Relaxed structures from a DFT study of interstitial H near the interface of Si3N4 on the polar faces of Al0.25Ga0.75N

They can include metastable forms and reference structures, such as a clean host or a free molecule. Learned potentials proposed many of the starting structures, and made any amorphous part.

A periodic cell (Al20Ga55H22N146Si50, charge -1), relaxed in HSE06:
293
Lattice="11.4786 0 0 -0.4415 11.4701 0 -0.3003 -0.2072 23.7841" pbc="T T T"
H 7.258 10.348 0.022
N 10.197 1.216 0.473
N 0.025 6.646 0.547
N 9.165 4.421 0.682
N 6.991 1.996 0.805
N 3.829 2.739 0.841
N 0.739 3.539 0.849
N 6.08 5.044 0.757
N 2.121 8.915 0.84
N 10.56 9.694 0.821
N 4.311 11.107 0.79
N 8.298 7.386 0.916
N 5.237 8.058 0.908
N 1.635 0.43 0.958
N 3.091 5.822 0.966
N 7.466 10.437 1.005
Ga 8.745 2.509 1.239
Ga 10.131 7.872 1.332
Al 9.248 10.983 1.308
Ga 6.54 0.293 1.434
Ga 3.361 0.915 1.435
Al 0.4 1.691 1.353
Ga 5.686 3.209 1.392
Ga 10.94 4.888 1.399
Ga 7.824 5.586 1.434
Al 4.757 6.283 1.446
Ga 1.779 7.067 1.369
Al 0.835 10.203 1.416
Ga 2.569 4.11 1.459
Ga 6.982 8.647 1.535
Ga 3.897 9.35 1.487
N 8.791 2.519 3.25
N 9.225 10.943 3.227
N 0.354 1.76 3.27
N 10.957 4.852 3.31
N 10.097 7.847 3.29
N 0.858 10.081 3.322
N 6.527 0.212 3.376
N 3.49 0.963 3.381
N 5.66 3.327 3.352
N 2.57 4.06 3.403
N 7.821 5.552 3.358
N 4.824 6.335 3.367
N 1.727 7.119 3.366
N 6.945 8.62 3.443
N 3.894 9.328 3.413
Ga 1.684 0.452 3.91
Ga 10.095 1.245 3.938
Ga 6.997 2.021 3.926
Ga 9.197 4.29 3.946
Al 3.037 5.834 3.91
Ga 10.543 9.653 3.924
Ga 3.902 2.761 3.984
Ga 0.798 3.524 3.96
Al 6.086 5.06 3.967
Ga -0.039 6.613 3.988
Ga 8.325 7.345 3.969
Al 5.213 8.084 4.005
Al 2.136 8.859 3.989
Ga 7.453 10.439 3.965
Ga 4.342 11.149 4.03
N 6.108 5.036 5.848
N 2.997 5.837 5.835
N 1.693 0.457 5.881
N 10.095 1.221 5.889
N 6.988 1.955 5.896
N 3.895 2.746 5.922
N 0.773 3.537 5.911
N 9.248 4.293 5.893
N -0.036 6.552 5.934
N 8.333 7.353 5.902
N 5.193 8.125 5.881
N 2.162 8.848 5.887
N 10.532 9.647 5.871
N 7.424 10.451 5.913
N 4.369 11.127 5.977
Al 6.549 0.208 6.526
Ga 8.761 2.492 6.512
Ga 5.668 3.253 6.529
Ga 2.567 4.045 6.514
Al 10.979 4.791 6.514
Ga 7.872 5.551 6.492
Ga 4.773 6.312 6.5
Al 1.72 7.087 6.477
Ga 10.108 7.869 6.525
Ga 6.978 8.64 6.495
Al 3.895 9.36 6.511
Ga 0.828 10.141 6.537
Ga 9.21 10.91 6.543
Ga 3.452 0.959 6.557
Ga 0.384 1.731 6.553
N 6.543 0.203 8.426
N 8.759 2.485 8.45
N 10.987 4.766 8.403
N 7.828 5.537 8.424
N 4.83 6.296 8.45
N 1.723 7.076 8.361
N 6.953 8.614 8.432
N 3.926 9.317 8.393
N 3.424 0.986 8.514
N 0.418 1.684 8.518
N 5.632 3.269 8.482
N 2.61 3.989 8.469
N 10.101 7.898 8.46
N 0.842 10.176 8.5
N 9.212 10.897 8.491
Ga 9.197 4.293 9.03
Al 6.108 5.017 9.047
Ga -0.049 6.581 8.999
Ga 8.312 7.342 9.016
Al 5.23 8.071 9.001
Ga 10.09 1.217 9.107
Ga 6.982 1.984 9.092
Al 3.898 2.742 9.1
Ga 0.844 3.498 9.128
Ga 3.026 5.797 9.07
Ga 2.153 8.842 9.084
Ga 7.427 10.392 9.089
Ga 4.316 11.121 9.055
Al 1.718 0.432 9.159
Ga 10.563 9.675 9.193
N 6.131 4.978 10.934
N -0.042 6.604 10.908
N 8.339 7.351 10.919
N 5.228 8.056 10.869
N 10.074 1.265 11.047
N 3.906 2.744 10.994
N 9.193 4.284 10.951
N 2.97 5.818 11.006
N 2.182 8.778 11.03
N 4.276 11.031 10.988
N 1.687 0.417 11.069
N 7.042 1.963 11.057
N 0.821 3.469 11.12
N 7.43 10.389 11.051
N 10.563 9.723 11.204
Ga 10.966 4.837 11.526
Ga 4.787 6.261 11.545
Al 3.94 9.236 11.55
Ga 6.465 0.152 11.601
Al 0.364 1.673 11.64
Al 8.794 2.548 11.579
Ga 5.669 3.211 11.631
Ga 7.859 5.592 11.596
Al 1.648 7.04 11.607
Ga 10.094 7.869 11.601
Ga 6.979 8.565 11.569
Ga 3.47 0.939 11.701
Ga 2.608 4.043 11.776
Ga 9.139 10.994 11.757
Ga 0.963 10.077 11.881
H 0.267 1.445 13.217
H 3.646 1.085 13.271
N 6.117 0.064 13.439
N 8.985 2.896 13.381
N 5.028 6.097 13.428
N 1.337 7.103 13.434
N 6.978 8.242 13.447
N 4.096 8.687 13.422
N 10.796 5.155 13.454
N 8.081 5.715 13.514
N 9.968 7.768 13.486
N 2.95 4.275 13.644
N 5.589 3.144 13.735
N 9.044 -0.034 13.815
N 1.622 9.747 13.775
H 6.556 3.424 13.935
H -0.01 4.495 13.87
Si 9.169 4.516 13.938
H 4.223 9.609 13.86
Si 8.377 7.374 14.018
Si -0.223 6.809 14.096
Si 5.463 7.616 14.053
Si 4.546 4.668 14.206
Si 2.436 8.205 14.196
H 0.47 2.573 14.299
H 9.332 10.922 14.356
Si 5.665 1.387 14.492
Si 6.973 11.192 14.496
Si 8.896 1.691 14.583
N 0.577 3.317 14.994
Si 2.175 3.889 15.113
Si 1.008 10.453 15.142
N 7.314 1.389 15.174
N 1.613 0.673 15.417
N 10.761 10.546 15.528
N 9.232 4.229 15.599
N 3.407 2.768 15.687
N 2.948 7.661 15.671
N 8.444 7.839 15.722
N 4.697 0.519 15.797
N 10.169 1.754 15.777
N 5.665 7.694 15.762
N 6.607 10.191 15.799
N 4.696 4.879 15.928
N -0.409 6.768 15.856
Si 10.663 3.39 16.037
Si -0.028 0.697 16.125
Si 3.049 1.222 16.161
H 9.059 5.006 16.221
N 1.889 5.188 16.247
Si 7.01 8.582 16.3
Si 9.789 7.564 16.747
Si 4.229 7.963 16.656
N 1.346 9.716 16.721
Si 5.285 10.88 16.766
H 6.384 2.097 16.949
Si 4.518 3.419 16.858
Si 3.403 5.511 16.964
Si 0.477 5.749 17.003
Si -0.276 10.073 17.14
N 4.217 9.582 17.299
N 11.065 4.202 17.47
N 5.663 2.405 17.603
N 2.454 1.543 17.745
H 6.799 6.051 17.704
N 10.279 8.885 17.81
N -0.065 0.216 17.863
N 9.393 6.41 17.944
N 3.994 6.766 17.946
Si 2.584 9.728 17.904
N 6.822 0.137 18.047
N 7.075 8.788 18.017
H 1.802 0.86 18.108
N 3.492 4.117 18.053
H 8.817 2.106 18.413
N 0.6 6.748 18.453
H 2.594 11.055 18.459
Si 7.922 5.989 18.656
Si 7.358 10.376 18.739
Si 2.662 2.849 18.791
N 9.691 2.188 18.926
Si 10.065 3.888 18.901
Si 5.886 1.308 19.024
Si 10.402 0.664 19.249
N 8.351 4.421 19.207
Si 10.56 6.517 19.225
N 2.103 8.873 19.375
N 8.975 10.684 19.352
Si 10.101 9.304 19.5
Si 4.24 6.303 19.631
Si 6.486 8.141 19.566
Si 1.588 7.278 19.812
N 4.988 -0.043 19.863
N 3.82 2.319 19.939
N 1.313 3.079 19.865
N 10.914 4.983 19.943
N 5.419 4.931 20.03
N 7.487 6.873 20.101
N 4.882 7.952 20.133
N 6.386 2.501 20.247
N 2.547 5.88 20.163
N 9.89 7.776 20.175
N 6.637 9.767 20.185
Si 7.094 4.068 20.298
N 2.129 0.351 20.453
Si 1.114 4.697 20.489
N -0.068 9.913 20.517
Si 4.883 3.397 20.607
Si 1.687 10.096 20.564
Si 3.768 0.776 20.67
Si 4.784 9.754 20.696
Si 1.126 1.644 20.929
N 10.986 0.975 20.993
H -0.446 10.735 20.999
Si 8.681 7.384 21.317
N 0.67 7.374 21.431
H 0.122 8.231 21.37
N 3.145 9.922 21.614
Si 7.271 10.105 21.773
N 8.38 0.29 22.021
N 7.336 4.339 22.04
N 0.752 4.854 22.204
N 9.525 6.043 22.228
N 8.202 8.752 22.184
H 7.57 0.839 22.326
N 4.089 0.992 22.346
N 4.484 3.681 22.263
N 5.549 10.178 22.286
Si 9.811 1.275 22.363
N 1.66 2.332 22.423
N 10.098 3.052 22.392
H 5.462 6.172 22.396
Si -0.192 6.258 22.506
Si 8.944 4.42 22.691
Si 5.75 4.777 22.78
Si 4.069 10.875 22.827
Si 3.414 2.448 22.904
Si 0.355 3.375 22.91
H 1.895 8.696 23.604
H 10.209 9.464 23.583
H 7.95 7.345 23.69
H 4.965 7.902 23.673

A periodic cell (Al20Ga55H22N146Si50, charge -1), relaxed in HSE06:
293
Lattice="11.4786 0 0 -0.4415 11.4701 0 -0.3003 -0.2072 23.7841" pbc="T T T"
H 7.227 10.34 0.06
N 10.191 1.19 0.499
N 0.01 6.612 0.529
N 9.146 4.395 0.685
N 6.048 5.013 0.725
N 6.987 1.971 0.813
N 3.834 2.68 0.826
N 10.548 9.671 0.833
N 4.291 11.095 0.835
N 0.723 3.508 0.862
N 8.28 7.364 0.923
N 5.22 8.035 0.928
N 2.108 8.889 0.868
N 1.623 0.402 0.997
N 3.076 5.786 0.967
N 7.448 10.42 1.041
Ga 8.74 2.485 1.246
Ga 10.114 7.845 1.321
Al 9.234 10.96 1.316
Ga 6.518 0.275 1.448
Al 0.388 1.664 1.372
Ga 5.678 3.182 1.385
Ga 2.564 4.068 1.438
Ga 10.927 4.867 1.393
Ga 7.799 5.568 1.412
Al 4.741 6.261 1.435
Ga 1.765 7.042 1.351
Al 0.825 10.17 1.433
Ga 3.347 0.88 1.473
Ga 6.966 8.623 1.545
Ga 3.881 9.324 1.513
N 9.216 10.928 3.24
N 0.342 1.746 3.287
N 8.781 2.506 3.259
N 5.65 3.315 3.349
N 10.947 4.839 3.308
N 7.806 5.537 3.347
N 10.089 7.832 3.289
N 0.845 10.064 3.343
N 6.516 0.204 3.394
N 3.479 0.949 3.411
N 2.564 4.039 3.394
N 4.814 6.32 3.364
N 1.718 7.102 3.364
N 3.886 9.314 3.44
N 6.935 8.607 3.458
Ga 1.669 0.435 3.918
Ga 10.083 1.231 3.944
Ga 6.988 2.011 3.928
Ga 9.185 4.281 3.938
Al 3.027 5.818 3.895
Ga 10.53 9.635 3.927
Ga 3.894 2.751 3.987
Ga 0.79 3.514 3.955
Al 6.076 5.048 3.961
Ga -0.047 6.6 3.981
Ga 8.317 7.33 3.959
Al 5.205 8.069 4.01
Al 2.126 8.841 3.993
Ga 7.444 10.427 3.967
Ga 4.335 11.136 4.042
N 6.102 5.033 5.847
N 2.991 5.832 5.83
N 1.685 0.452 5.893
N 10.087 1.218 5.898
N 6.982 1.955 5.902
N 3.89 2.744 5.929
N 0.766 3.535 5.912
N 9.241 4.292 5.891
N -0.042 6.549 5.934
N 8.328 7.349 5.899
N 5.187 8.12 5.891
N 2.156 8.843 5.894
N 10.524 9.643 5.879
N 7.418 10.449 5.92
N 4.364 11.124 5.99
Al 6.545 0.208 6.527
Ga 0.377 1.729 6.549
Ga 8.755 2.494 6.51
Ga 5.664 3.253 6.527
Ga 2.56 4.043 6.506
Al 10.972 4.792 6.508
Ga 7.867 5.551 6.486
Ga 4.767 6.309 6.493
Al 1.713 7.083 6.471
Ga 10.102 7.865 6.521
Ga 6.975 8.637 6.49
Al 3.888 9.358 6.511
Ga 0.821 10.136 6.537
Ga 9.203 10.907 6.544
Ga 3.446 0.957 6.555
N 6.541 0.214 8.431
N 10.983 4.776 8.403
N 7.826 5.548 8.421
N 4.828 6.306 8.45
N 1.719 7.085 8.359
N 6.955 8.625 8.432
N 3.922 9.329 8.399
N 3.421 0.993 8.516
N 0.414 1.69 8.518
N 8.758 2.496 8.453
N 5.632 3.279 8.484
N 2.605 3.996 8.466
N 10.099 7.905 8.461
N 0.84 10.181 8.505
N 9.21 10.905 8.497
Ga 9.193 4.306 9.027
Al 6.109 5.029 9.038
Ga -0.051 6.59 8.997
Ga 8.311 7.351 9.011
Al 5.231 8.086 8.988
Ga 10.088 1.226 9.103
Ga 6.983 1.994 9.089
Al 3.896 2.75 9.087
Ga 0.835 3.505 9.115
Ga 3.021 5.806 9.054
Ga 2.15 8.85 9.08
Ga 7.424 10.405 9.089
Ga 4.316 11.135 9.055
Al 1.716 0.441 9.153
Ga 10.56 9.682 9.189
N 6.136 5.004 10.929
N -0.038 6.625 10.913
N 8.342 7.372 10.918
N 5.234 8.09 10.859
N 10.073 1.282 11.045
N 3.907 2.761 10.983
N 9.191 4.312 10.951
N 2.969 5.837 10.991
N 2.185 8.796 11.04
N 4.281 11.058 10.996
N 1.689 0.433 11.066
N 7.046 1.986 11.061
N 0.811 3.482 11.11
N 7.429 10.416 11.057
N 10.567 9.742 11.21
Ga 10.965 4.856 11.524
Ga 4.788 6.298 11.505
Al 3.945 9.266 11.532
Ga 6.467 0.18 11.617
Al 0.361 1.685 11.634
Al 8.802 2.574 11.573
Ga 5.671 3.235 11.602
Ga 7.862 5.62 11.603
Al 1.652 7.054 11.601
Ga 10.094 7.888 11.602
Ga 6.989 8.591 11.56
Ga 3.468 0.963 11.701
Ga 2.596 4.055 11.734
Ga 9.141 11.015 11.755
Ga 0.965 10.102 11.874
H 0.273 1.437 13.21
H 3.616 1.119 13.27
N 9.026 2.931 13.37
N 5.014 6.164 13.386
N 1.365 7.125 13.448
N 6.999 8.288 13.443
N 4.113 8.737 13.425
N 6.119 0.13 13.465
N 10.811 5.193 13.455
N 8.089 5.756 13.529
N 9.981 7.802 13.49
N 2.928 4.288 13.6
N 5.59 3.207 13.729
N 9.053 0 13.824
H 4.242 9.672 13.837
N 1.66 9.777 13.8
H 6.551 3.515 13.917
H -0.003 4.521 13.866
Si 9.184 4.552 13.938
Si 8.392 7.423 14.04
Si 5.491 7.668 14.041
Si 4.522 4.711 14.113
Si -0.217 6.842 14.107
Si 2.461 8.252 14.144
H 0.474 2.56 14.276
H 9.338 10.95 14.359
Si 5.704 1.473 14.513
Si 6.982 11.263 14.519
Si 8.937 1.729 14.573
N 0.577 3.316 14.959
Si 2.158 3.915 15.084
N 7.351 1.473 15.168
Si 1.062 10.466 15.189
N 1.667 0.694 15.436
N 10.814 10.559 15.545
N 9.245 4.238 15.594
N 3.069 7.627 15.625
N 3.404 2.902 15.747
N 5.695 7.811 15.748
N 8.455 7.92 15.74
N 4.732 0.665 15.834
N 10.197 1.757 15.779
N 4.577 5.086 15.794
N -0.413 6.808 15.857
N 6.622 10.312 15.857
Si 10.68 3.396 16.022
Si 0.008 0.706 16.139
Si 3.081 1.322 16.165
H 9.076 5.007 16.23
N 1.827 5.222 16.187
Si 7.034 8.69 16.337
Si 3.254 6.083 16.358
H 6.521 2.564 16.72
Si 4.335 8.101 16.73
N 1.382 9.663 16.741
Si 4.459 3.729 16.841
Si 9.801 7.615 16.765
Si 5.268 10.991 16.805
Si 0.434 5.76 17.018
N 4.163 9.698 17.245
Si -0.233 10.078 17.167
N 5.816 2.829 17.411
N 11.077 4.206 17.451
H 6.836 6.078 17.638
N 2.442 1.625 17.719
N 3.921 6.766 17.814
N 10.28 8.921 17.833
N 0.002 0.238 17.872
N 9.423 6.437 17.94
N 6.963 8.881 18.035
Si 2.582 9.803 18.008
H 1.733 0.976 18.052
N 6.65 0.273 18.151
N 3.554 4.192 18.229
H 8.873 2.096 18.351
N 0.595 6.769 18.442
H 2.411 11.158 18.401
Si 7.93 6.044 18.627
Si 5.97 1.758 18.776
Si 2.811 2.797 18.837
Si 7.281 10.446 18.841
N 9.723 2.205 18.896
Si 10.053 3.905 18.876
Si 10.427 0.682 19.245
N 8.374 4.471 19.172
Si 4.022 5.663 19.211
Si 10.578 6.523 19.257
N 8.968 10.752 19.301
N 2.078 8.872 19.434
Si 10.056 9.326 19.526
Si 6.374 8.166 19.634
N 4.226 2.014 19.66
Si 1.621 7.24 19.806
N 10.956 4.936 19.915
N 4.232 10.748 19.915
N 1.552 3.008 19.983
N 5.422 4.76 19.982
N 2.48 5.765 20.102
N 7.438 6.856 20.071
N 6.598 2.499 20.205
N 9.843 7.777 20.186
N 4.816 7.868 20.175
N 6.785 9.719 20.249
Si 7.127 4.155 20.28
N 2.169 0.295 20.483
Si 1.14 4.633 20.491
Si 3.88 0.527 20.566
Si 5.032 3.201 20.633
N -0.114 9.894 20.58
Si 1.658 10.029 20.698
Si 4.448 9.383 20.884
N 10.992 0.978 20.989
Si 1.17 1.559 20.979
H -0.483 10.725 21.048
Si 8.627 7.344 21.32
H 0.111 8.157 21.339
N 0.645 7.288 21.38
Si 7.179 9.985 21.846
N 7.311 4.356 22.034
N 2.907 9.654 21.955
N 8.358 0.192 22.103
N 4.494 3.521 22.216
N 0.744 4.782 22.2
N 9.518 5.983 22.196
N 4.13 0.877 22.264
H 5.307 6.086 22.312
N 8.125 8.627 22.293
H 7.565 0.759 22.419
Si 9.78 1.221 22.38
N 10.068 3.003 22.408
N 5.442 9.958 22.365
N 1.647 2.233 22.489
Si -0.205 6.194 22.481
Si 8.927 4.385 22.694
Si 5.699 4.738 22.745
Si 3.414 2.304 22.895
Si 0.341 3.312 22.922
Si 3.996 10.751 22.873
H 1.939 8.735 23.632
H 10.209 9.444 23.594
H 7.932 7.397 23.698
H 4.954 7.93 23.695

A periodic cell (Al20Ga55H22N146Si50, net moment 1 μB), relaxed in HSE06:
293
Lattice="11.4786 0 0 -0.4415 11.4701 0 -0.3003 -0.2072 23.7841" pbc="T T T"
H 7.471 10.529 0.101
N 0.015 6.585 0.515
N 9.134 4.38 0.717
N 6.032 4.99 0.749
N 10.055 1.205 0.773
N 6.94 1.97 0.847
N 3.807 2.662 0.784
N 0.731 3.46 0.825
N 4.248 11.076 0.815
N 8.266 7.352 0.93
N 5.198 8.025 0.943
N 2.075 8.885 0.879
N 10.503 9.682 0.897
N 1.576 0.404 1.024
N 3.065 5.776 0.959
N 7.438 10.427 1.103
Ga 10.105 7.832 1.329
Al 0.34 1.658 1.438
Ga 8.672 2.488 1.362
Ga 5.632 3.167 1.416
Ga 2.542 4.053 1.423
Ga 10.935 4.824 1.387
Ga 7.791 5.559 1.435
Ga 1.752 7.026 1.368
Ga 6.49 0.269 1.473
Ga 3.304 0.881 1.476
Al 4.724 6.248 1.453
Ga 6.95 8.624 1.54
Ga 3.852 9.31 1.531
Al 0.79 10.171 1.467
Al 9.205 10.955 1.494
N 0.324 1.748 3.342
N 8.735 2.516 3.348
N 10.937 4.826 3.309
N 10.077 7.823 3.302
N 6.488 0.198 3.418
N 3.458 0.948 3.414
N 5.616 3.314 3.374
N 2.546 4.036 3.389
N 7.787 5.538 3.368
N 4.794 6.317 3.377
N 1.705 7.097 3.374
N 0.829 10.06 3.373
N 9.197 10.913 3.368
N 6.915 8.606 3.461
N 3.865 9.312 3.45
Ga 1.652 0.433 3.949
Al 3.011 5.812 3.911
Ga 10.06 1.243 4
Ga 6.948 2.009 3.973
Ga 3.864 2.75 4.007
Ga 0.779 3.516 3.983
Ga 9.171 4.293 3.972
Al 6.056 5.048 3.981
Ga -0.061 6.588 3.991
Ga 8.299 7.334 3.973
Al 5.189 8.067 4.021
Al 2.109 8.836 4.015
Ga 10.525 9.616 3.98
Ga 7.408 10.418 4.015
Ga 4.307 11.135 4.062
N 2.977 5.835 5.847
N 1.672 0.454 5.922
N 10.074 1.229 5.945
N 6.956 1.957 5.939
N 3.868 2.748 5.948
N 0.755 3.544 5.939
N 9.231 4.306 5.922
N 6.085 5.04 5.868
N -0.052 6.552 5.947
N 8.314 7.359 5.916
N 5.171 8.124 5.903
N 2.143 8.844 5.916
N 10.519 9.639 5.924
N 7.393 10.45 5.96
N 4.341 11.126 6.01
Ga 8.736 2.505 6.53
Ga 5.641 3.261 6.547
Ga 2.547 4.051 6.531
Al 10.964 4.802 6.534
Ga 7.851 5.562 6.502
Ga 4.75 6.317 6.515
Al 1.7 7.086 6.491
Ga 10.092 7.861 6.545
Ga 6.955 8.636 6.514
Al 3.874 9.359 6.532
Al 6.52 0.21 6.555
Ga 3.429 0.962 6.581
Ga 0.368 1.737 6.576
Ga 0.815 10.139 6.57
Ga 9.19 10.91 6.561
N 10.98 4.796 8.429
N 7.813 5.563 8.436
N 1.712 7.097 8.381
N 3.911 9.333 8.422
N 6.521 0.219 8.455
N 3.411 1.005 8.544
N 0.409 1.704 8.547
N 8.742 2.511 8.472
N 5.615 3.292 8.503
N 2.598 4.013 8.49
N 4.814 6.323 8.477
N 10.093 7.91 8.487
N 6.937 8.627 8.457
N 0.838 10.194 8.542
N 9.201 10.916 8.512
Ga 9.185 4.324 9.027
Al 6.097 5.043 9.047
Ga -0.049 6.608 9.03
Ga 8.303 7.364 9.025
Al 5.215 8.099 9.026
Ga 10.076 1.241 9.109
Ga 6.966 2.004 9.092
Al 3.884 2.764 9.105
Ga 0.83 3.522 9.133
Ga 3.01 5.822 9.082
Ga 2.146 8.856 9.11
Ga 7.417 10.411 9.085
Ga 4.297 11.136 9.073
Al 1.708 0.458 9.183
Ga 10.55 9.694 9.196
N 9.188 4.339 10.949
N 6.128 5.018 10.938
N 8.34 7.395 10.934
N 5.217 8.112 10.912
N 3.897 2.778 11.005
N 2.965 5.858 11.025
N -0.02 6.656 10.954
N 7.431 10.423 11.046
N 4.262 11.059 11.018
N 1.691 0.466 11.115
N 10.063 1.309 11.051
N 7.03 1.991 11.062
N 0.813 3.511 11.129
N 2.181 8.81 11.074
N 10.559 9.764 11.216
Ga 10.961 4.88 11.52
Ga 4.784 6.304 11.522
Ga 6.47 0.174 11.586
Al 0.345 1.724 11.646
Al 8.78 2.6 11.552
Ga 5.668 3.249 11.608
Ga 7.855 5.64 11.591
Ga 10.095 7.912 11.61
Ga 6.988 8.614 11.567
Al 3.924 9.276 11.603
Ga 3.484 0.983 11.706
Al 1.67 7.08 11.671
Ga 9.132 11.038 11.745
Ga 2.598 4.078 11.759
Ga 0.949 10.118 11.861
H 0.207 1.544 13.225
H 3.812 1.171 13.293
N 8.936 2.982 13.35
N 6.116 0.026 13.425
N 10.798 5.217 13.448
N 5.039 6.164 13.406
N 8.079 5.802 13.511
N 1.403 7.152 13.547
N 9.998 7.831 13.505
N 7.001 8.332 13.464
N 2.956 4.336 13.626
N 4.074 8.703 13.556
N 5.591 3.187 13.708
N 9.03 0.016 13.787
N 1.632 9.82 13.786
H 6.564 3.447 13.903
H -0.01 4.554 13.859
Si 9.154 4.59 13.922
H 4.254 9.642 13.941
Si 8.402 7.446 14.028
Si 5.511 7.659 14.035
Si 4.555 4.726 14.142
Si -0.207 6.855 14.111
H 0.499 2.69 14.256
Si 2.406 8.331 14.313
H 9.345 11 14.324
Si 5.626 1.385 14.403
Si 8.87 1.746 14.505
Si 6.975 11.217 14.492
N 0.605 3.408 14.983
N 7.292 1.427 15.113
Si 2.212 3.951 15.104
Si 0.954 10.593 15.071
N 1.59 0.805 15.291
N 10.723 10.648 15.425
N 3.438 2.79 15.647
N 9.224 4.319 15.586
N 10.145 1.857 15.671
N 5.705 7.717 15.747
N 8.469 7.899 15.741
N 4.705 0.551 15.764
N 4.694 4.961 15.851
N -0.362 6.81 15.857
N 6.62 10.264 15.851
Si -0.054 0.813 16.008
Si 10.657 3.472 15.985
N 2.818 8.017 16.016
Si 3.062 1.225 16.065
H 9.088 5.118 16.191
N 1.973 5.242 16.29
Si 7.04 8.647 16.327
H 6.683 2.291 16.597
Si 4.663 3.459 16.669
Si 9.841 7.616 16.747
Si 4.386 7.954 16.746
N 1.288 10.008 16.715
Si 5.24 10.913 16.767
Si 3.479 5.427 17.042
Si 0.504 5.764 17.003
Si -0.37 10.224 17.076
N 6.027 2.687 17.292
N 4.215 9.614 17.328
N -0.384 4.236 17.423
Si 2.495 9.16 17.457
H 6.88 6.075 17.63
N -0.111 0.353 17.7
N 2.615 1.359 17.7
N 10.309 8.956 17.769
N 9.463 6.463 17.938
H 1.924 0.705 18.046
H 8.933 2.205 17.962
N 3.699 3.994 18.003
N 4.104 6.712 17.965
N 6.99 8.849 18.04
N 6.628 0.202 18.181
N 0.625 6.755 18.433
Si 7.979 6.054 18.61
Si 6.106 1.784 18.743
N 9.611 2.248 18.716
Si 2.925 2.677 18.704
Si 7.34 10.431 18.835
Si 10.079 3.906 18.85
Si 10.413 0.788 19.102
N 8.438 4.535 19.228
N 2.122 8.82 19.22
H 4.923 10.824 19.193
N 8.991 10.768 19.244
Si 10.61 6.501 19.262
Si 10.091 9.346 19.473
N 4.354 1.979 19.592
Si 6.493 8.168 19.621
Si 4.295 6.199 19.672
Si 1.616 7.237 19.782
N 1.755 3.05 19.88
N -0.436 4.907 19.888
N 4.268 10.677 19.933
N 5.451 4.856 20.028
N 2.599 5.842 20.116
N 7.485 6.853 20.07
N 6.639 2.588 20.16
N 4.899 7.782 20.226
N 9.885 7.794 20.172
N 2.274 0.288 20.303
Si 7.185 4.221 20.324
N 6.763 9.722 20.256
N -0.056 9.943 20.436
Si 3.924 0.548 20.542
Si 1.256 4.615 20.47
Si 1.687 10.034 20.465
N 11.135 1.11 20.587
Si 5.051 3.259 20.574
Si 1.23 1.575 20.782
H -0.379 10.86 20.802
Si 4.45 9.303 20.96
Si 8.689 7.318 21.329
H 0.134 8.138 21.35
N 0.676 7.274 21.362
N 2.904 9.653 21.799
Si 7.171 9.935 21.89
N 7.323 4.365 22.071
N 4.156 0.843 22.224
N 4.506 3.494 22.173
N 0.78 4.713 22.168
N 9.557 5.931 22.17
N 8.288 0.102 22.251
N 8.118 8.578 22.281
H 7.486 0.729 22.353
N 1.67 2.175 22.366
H 5.3 6.048 22.369
N 5.396 9.862 22.366
N 10.056 2.901 22.47
Si -0.168 6.135 22.471
Si 9.787 1.055 22.693
Si 8.948 4.32 22.729
Si 3.4 2.283 22.85
Si 5.704 4.694 22.782
Si 0.336 3.209 22.869
Si 3.968 10.723 22.869
H 1.868 8.715 23.643
H 7.918 7.362 23.703
H 4.934 7.915 23.712
H 10.15 9.523 23.66
